Relaxed structures: Fm-3m Au(100) on I4/mmm SnF4(001)

10 cells of Au(100) on 5 of SnF4(001), with [021] along [120]; the film is strained by −1.1% and −1.1% in the plane and +1.8% along its normal. The learned potential PET-MAD placed the film on the substrate, for up to three pairs of terminations. DFT then relaxed up to 6 Å on each side of the interface, with the rest of the substrate held and the rest of the film rigid, and the same atoms of each slab alone.

The interface (Au60F100Sn25), relaxed in r2SCAN+rVV10:
185
Lattice="4.0647 8.1294 0 -8.1294 4.0647 0 0 0 46.08" pbc="T T F"
F -4.076 4.065 7.022
F -0.011 4.065 7.022
F -4.076 8.13 7.022
F -0.011 8.13 7.022
F 4.053 8.13 7.022
F -0.002 2.03 8.884
F -6.101 4.061 8.884
Sn -4.068 4.061 8.899
F -2.037 4.061 8.884
Sn -0.004 4.061 8.899
F 2.028 4.061 8.884
F -4.066 6.095 8.884
F -0.002 6.095 8.884
Sn -4.068 8.126 8.899
F -2.037 8.126 8.884
Sn -0.004 8.126 8.899
F 2.028 8.126 8.884
Sn 4.061 8.126 8.899
F -4.066 10.159 8.884
F -0.002 10.159 8.884
F -0.004 0.003 10.789
F -4.069 4.067 10.789
F -0.004 4.067 10.789
F -4.069 8.132 10.789
F -0.004 8.132 10.789
F -2.034 2.034 10.922
F -6.099 6.099 10.922
F -2.034 6.099 10.922
F 2.03 6.099 10.922
F -2.034 10.163 10.922
F -4.065 2.032 12.813
Sn -2.032 2.032 12.813
F 0 2.032 12.813
F -6.097 4.065 12.813
F -2.032 4.065 12.813
F 2.032 4.065 12.813
Sn -6.097 6.097 12.813
F -4.065 6.097 12.813
Sn -2.032 6.097 12.813
F 0 6.097 12.813
Sn 2.032 6.097 12.813
F -2.032 8.129 12.813
F 2.032 8.129 12.813
F -4.065 10.162 12.813
Sn -2.032 10.162 12.813
F 0 0 14.716
F -2.032 2.032 14.713
F -4.065 4.065 14.716
F 0 4.065 14.716
F -6.097 6.097 14.713
F -2.032 6.097 14.713
F 2.032 6.097 14.713
F -4.065 8.129 14.716
F 0 8.129 14.716
F -2.032 10.162 14.713
Sn 0 0 16.616
F -4.065 2.032 16.616
F 0 2.032 16.616
F -6.097 4.065 16.616
Sn -4.065 4.065 16.616
F -2.032 4.065 16.616
Sn 0 4.065 16.616
F 2.032 4.065 16.616
F -4.065 6.097 16.616
F 0 6.097 16.616
Sn -4.065 8.129 16.616
F -2.032 8.129 16.616
Sn 0 8.129 16.616
F 2.032 8.129 16.616
F -4.065 10.162 16.616
F 0 0 18.517
F -2.032 2.032 18.519
F -4.065 4.065 18.517
F 0 4.065 18.517
F -6.097 6.097 18.519
F -2.032 6.097 18.519
F 2.032 6.097 18.519
F -4.065 8.129 18.517
F 0 8.129 18.517
F -2.032 10.162 18.519
F -4.065 2.032 20.419
Sn -2.032 2.032 20.419
F 0 2.032 20.419
F -6.097 4.065 20.419
F -2.032 4.065 20.419
F 2.032 4.065 20.419
Sn -6.097 6.097 20.419
F -4.065 6.097 20.419
Sn -2.032 6.097 20.419
F 0 6.097 20.419
Sn 2.032 6.097 20.419
F -2.032 8.129 20.419
F 2.032 8.129 20.419
F -4.065 10.162 20.419
Sn -2.032 10.162 20.419
F 0.001 0.003 22.325
F -2.03 2.035 22.324
F -4.06 4.069 22.306
F 0.008 4.066 22.323
F -6.096 6.099 22.324
F -2.03 6.098 22.323
F 2.033 6.1 22.324
F -4.065 8.137 22.337
F 0.008 8.134 22.313
F -2.03 10.165 22.323
Sn -8.12 4.072 24.217
Sn -4.057 4.072 24.197
Sn 0.009 4.072 24.214
Sn -4.056 8.136 24.228
Sn 0.009 8.135 24.204
F -4.055 2.038 24.315
F 0.008 2.04 24.323
F -6.089 4.069 24.307
F -2.025 4.069 24.313
F -4.056 6.104 24.314
F 0.008 6.103 24.308
F -6.088 8.134 24.331
F -2.024 8.138 24.314
F 2.042 8.137 24.323
F -4.06 10.168 24.331
F -8.106 4.08 26.13
F -4.072 4.076 26.111
F 0.003 4.086 26.127
F -4.045 8.127 26.138
F 0.008 8.12 26.118
Au -0.702 3.23 28.596
Au -3.528 3.677 28.608
Au -6.392 4.083 28.597
Au 2.523 5.694 28.587
Au -0.308 6.101 28.596
Au -3.131 6.526 28.591
Au -5.979 6.91 28.589
Au 2.917 8.533 28.595
Au 0.083 8.978 28.603
Au -2.753 9.386 28.589
Au 0.509 1.632 30.64
Au -2.337 2.043 30.642
Au 0.915 4.476 30.638
Au -1.925 4.888 30.643
Au -4.77 5.298 30.642
Au 1.315 7.327 30.64
Au -1.526 7.739 30.641
Au -4.368 8.144 30.635
Au -1.118 10.585 30.643
Au -3.969 10.988 30.637
Au -0.709 3.262 32.745
Au -3.557 3.671 32.746
Au -6.403 4.076 32.744
Au 2.539 5.7 32.742
Au -0.304 6.107 32.743
Au -3.15 6.518 32.743
Au -5.994 6.922 32.742
Au 2.947 8.546 32.744
Au 0.1 8.953 32.745
Au -2.747 9.361 32.743
Au 0.507 1.636 34.848
Au -2.338 2.042 34.848
Au 0.913 4.481 34.848
Au -1.932 4.888 34.848
Au -4.777 5.294 34.848
Au 1.32 7.327 34.848
Au -1.525 7.733 34.848
Au -4.371 8.14 34.848
Au -1.119 10.578 34.848
Au -3.964 10.985 34.848
Au -0.717 3.252 36.954
Au -3.563 3.659 36.954
Au -6.408 4.065 36.954
Au 2.534 5.691 36.954
Au -0.311 6.097 36.954
Au -3.156 6.504 36.954
Au -6.002 6.91 36.954
Au 2.941 8.536 36.954
Au 0.096 8.943 36.954
Au -2.75 9.349 36.954
Au 0.504 1.627 39.04
Au -2.341 2.033 39.04
Au 0.911 4.472 39.04
Au -1.935 4.879 39.04
Au -4.78 5.285 39.04
Au 1.317 7.317 39.04
Au -1.528 7.724 39.04
Au -4.374 8.13 39.04
Au -1.122 10.569 39.04
Au -3.967 10.976 39.04

The strained slab of Fm-3m Au(100) alone (Au60), relaxed in r2SCAN+rVV10:
60
Lattice="4.0647 8.1294 0 -8.1294 4.0647 0 0 0 24" pbc="T T F"
Au -0.709 3.272 6.784
Au -3.554 3.678 6.784
Au -6.401 4.085 6.784
Au 2.543 5.71 6.783
Au -0.302 6.117 6.784
Au -3.148 6.524 6.784
Au -5.993 6.931 6.783
Au 2.948 8.555 6.784
Au 0.103 8.962 6.784
Au -2.742 9.369 6.783
Au 0.507 1.645 8.839
Au -2.339 2.052 8.839
Au 0.913 4.491 8.84
Au -1.932 4.897 8.839
Au -4.778 5.303 8.838
Au 1.32 7.336 8.84
Au -1.526 7.743 8.84
Au -4.371 8.148 8.84
Au -1.12 10.587 8.84
Au -3.965 10.994 8.84
Au -0.718 3.272 10.943
Au -3.563 3.678 10.943
Au -6.408 4.085 10.943
Au 2.534 5.71 10.944
Au -0.312 6.117 10.944
Au -3.157 6.523 10.943
Au -6.002 6.929 10.943
Au 2.941 8.556 10.943
Au 0.096 8.962 10.944
Au -2.75 9.368 10.944
Au 0.499 1.645 13.048
Au -2.346 2.051 13.048
Au 0.906 4.49 13.048
Au -1.939 4.897 13.048
Au -4.785 5.303 13.048
Au 1.312 7.335 13.048
Au -1.533 7.742 13.048
Au -4.378 8.149 13.048
Au -1.126 10.587 13.048
Au -3.972 10.994 13.048
Au -0.725 3.261 15.155
Au -3.57 3.668 15.155
Au -6.416 4.074 15.155
Au 2.527 5.7 15.155
Au -0.319 6.106 15.155
Au -3.164 6.513 15.155
Au -6.009 6.919 15.155
Au 2.933 8.545 15.155
Au 0.088 8.952 15.155
Au -2.757 9.358 15.155
Au 0.496 1.636 17.241
Au -2.349 2.042 17.241
Au 0.903 4.481 17.241
Au -1.942 4.888 17.241
Au -4.788 5.294 17.241
Au 1.309 7.326 17.241
Au -1.536 7.733 17.241
Au -4.381 8.139 17.241
Au -1.13 10.578 17.241
Au -3.975 10.985 17.241
